Relaxed surfaces of FeSe2 (Pnnm)

Miller indices refer to the conventional cell with roughly a = 4.8 Å, b = 5.8 Å, c = 3.6 Å. A slab's termination, or an adsorbate's site, needn't be the most stable one. Unless it was free, the lattice is the bulk crystal's, which may come from another functional.

A (120) slab (20 Fe and 40 Se atoms), relaxed in r2SCAN:
60
Lattice="7.1665 0 0 0 11.1654 0 0 0 26.4742" pbc="T T F"
Se 1.792 9.498 7.72
Se 0.049 3.892 8.11
Se 3.534 3.892 8.11
Se 1.792 6.614 8.137
Se 5.375 6.564 8.104
Se 5.375 9.742 8.279
Se 3.646 1.43 8.388
Se 7.104 1.43 8.388
Fe 3.686 8.161 8.426
Fe 7.064 8.161 8.426
Fe 1.792 0.28 8.815
Fe 5.375 4.632 9.512
Fe 1.792 4.662 9.56
Se 3.594 7.973 10.65
Se 7.156 7.973 10.65
Se 5.375 10.728 10.631
Fe 0.024 1.138 10.75
Fe 3.559 1.138 10.75
Se 1.792 2.729 10.838
Se 5.375 2.693 10.813
Se 3.586 5.438 10.871
Se 7.164 5.438 10.871
Se 1.792 10.737 10.878
Fe 1.792 8.746 12.013
Fe 5.375 8.764 12.004
Se 0.004 0.919 13.117
Se 3.579 0.919 13.117
Se 1.792 3.666 13.182
Se 5.375 3.672 13.168
Fe 0 5.225 13.237
Fe 3.583 5.225 13.237
Se 1.792 6.777 13.306
Se 5.375 6.784 13.292
Se 3.588 9.531 13.357
Se 7.162 9.531 13.357
Fe 1.792 1.685 14.47
Fe 5.375 1.704 14.461
Se 0.002 5.011 15.603
Se 3.581 5.011 15.603
Se 5.375 7.721 15.636
Se 5.375 10.878 15.596
Se 1.792 7.756 15.661
Fe 3.607 9.312 15.725
Fe 7.143 9.312 15.725
Se 0.011 2.477 15.824
Se 3.573 2.477 15.824
Se 1.792 10.887 15.843
Fe 5.375 5.788 16.915
Fe 1.792 5.818 16.962
Fe 5.375 10.17 17.659
Fe 0.102 2.289 18.048
Fe 3.481 2.289 18.048
Se 0.063 9.02 18.086
Se 3.52 9.02 18.086
Se 1.792 0.708 18.196
Se 5.375 3.836 18.337
Se 1.792 3.886 18.37
Se 3.632 6.558 18.365
Se 7.117 6.558 18.365
Se 5.375 0.952 18.754

A (120) slab (10 Fe and 20 Se atoms), relaxed in r2SCAN with the first 11 atoms held:
30
Lattice="3.5833 0 0 0 11.1654 0 0 0 26.7078" pbc="T T F"
Se 0 7.971 12.004
Fe 0 1.127 12.12
Se 1.792 10.731 12.056
Se 1.792 2.689 12.185
Se 0 5.449 12.237
Fe 1.792 8.759 13.354
Se 0 0.904 14.471
Se 1.792 3.663 14.523
Fe 0 5.225 14.587
Se 1.792 6.787 14.651
Se 0 9.546 14.704
Se 1.792 2.671 6.909
Se 0 11.12 7.016
Se 1.792 5.691 7.184
Fe 0 4.119 7.368
Fe 1.792 0.495 8.351
Se 0 3.875 9.556
Se 1.792 6.652 9.56
Fe 0 8.193 9.744
Se 1.792 9.727 9.665
Se 0 1.342 9.764
Fe 1.792 4.657 10.887
Fe 1.792 1.715 15.83
Se 0 4.951 16.908
Fe 0 9.359 16.928
Se 1.792 7.818 17.094
Se 0 2.481 17.244
Se 1.792 10.893 17.208
Fe 1.792 5.894 18.277
Se 0 6.067 19.678

A (101) slab (10 Fe and 20 Se atoms), relaxed in r2SCAN:
30
Lattice="5.7588 0 0 0 5.9762 0 0 0 26.8345" pbc="T T F"
Se 4.984 0.129 7.136
Se 3.655 3.117 7.136
Fe 5.682 2.215 7.845
Fe 2.956 5.203 7.845
Se 2.114 1.433 8.222
Se 0.766 4.421 8.222
Se 4.994 2.168 9.972
Se 3.644 5.156 9.972
Fe 2.884 1.312 10.554
Fe 5.755 4.3 10.554
Se 0.759 0.5 11.16
Se 2.12 3.488 11.16
Se 3.629 1.291 12.803
Se 5.009 4.279 12.803
Fe 0 0.469 13.417
Fe 2.879 3.457 13.417
Se 0.75 2.635 14.031
Se 2.13 5.624 14.031
Se 5 0.439 15.675
Se 3.638 3.427 15.675
Fe 0.004 2.615 16.28
Fe 2.875 5.603 16.28
Se 2.114 1.758 16.863
Se 0.765 4.747 16.863
Se 4.993 2.494 18.612
Se 3.645 5.482 18.612
Fe 2.803 1.711 18.99
Fe 0.077 4.699 18.99
Se 0.775 0.809 19.699
Se 2.104 3.797 19.699

A (010) slab (6 Fe and 12 Se atoms), relaxed in r2SCAN:
18
Lattice="3.5833 0 0 0 4.7828 0 0 0 30.0381" pbc="T T F"
Se 1.792 1.331 7.048
Fe 0 0.066 7.921
Se 1.792 3.414 8.528
Se 0 1.026 9.958
Fe 1.792 2.38 10.694
Se 0 3.754 11.451
Se 1.792 1.367 12.83
Fe 0 4.778 13.581
Se 1.792 3.407 14.33
Se 0 1.016 15.708
Fe 1.792 2.387 16.457
Se 0 3.758 17.208
Se 1.792 1.362 18.587
Fe 0 4.772 19.344
Se 1.792 3.417 20.08
Se 0 1.022 21.51
Fe 1.792 2.458 22.117
Se 0 3.722 22.99

A (110) slab (8 Fe and 16 Se atoms), relaxed in r2SCAN with the first 10 atoms held:
24
Lattice="3.5833 0 0 0 7.4859 0 0 0 27.8983" pbc="T T F"
Se 0 5.126 11.36
Se 1.792 0.228 12.319
Fe 0 1.681 12.894
Fe 1.792 5.424 12.894
Se 1.792 3.135 13.47
Se 0 5.723 14.429
Se 0 0.696 15.039
Se 1.792 3.284 15.999
Fe 1.792 0.994 16.574
Fe 0 4.737 16.574
Se 0 7.18 7.14
Se 0 2.029 7.599
Se 1.792 4.656 8.643
Fe 1.792 2.404 9.235
Fe 0 6.109 9.192
Se 1.792 0.094 9.806
Se 0 2.679 10.743
Se 1.792 6.191 17.157
Se 0 1.264 18.106
Se 0 3.781 18.727
Se 1.792 6.33 19.827
Fe 1.792 3.999 20.087
Fe 0 0.378 20.172
Se 1.792 1.825 20.868
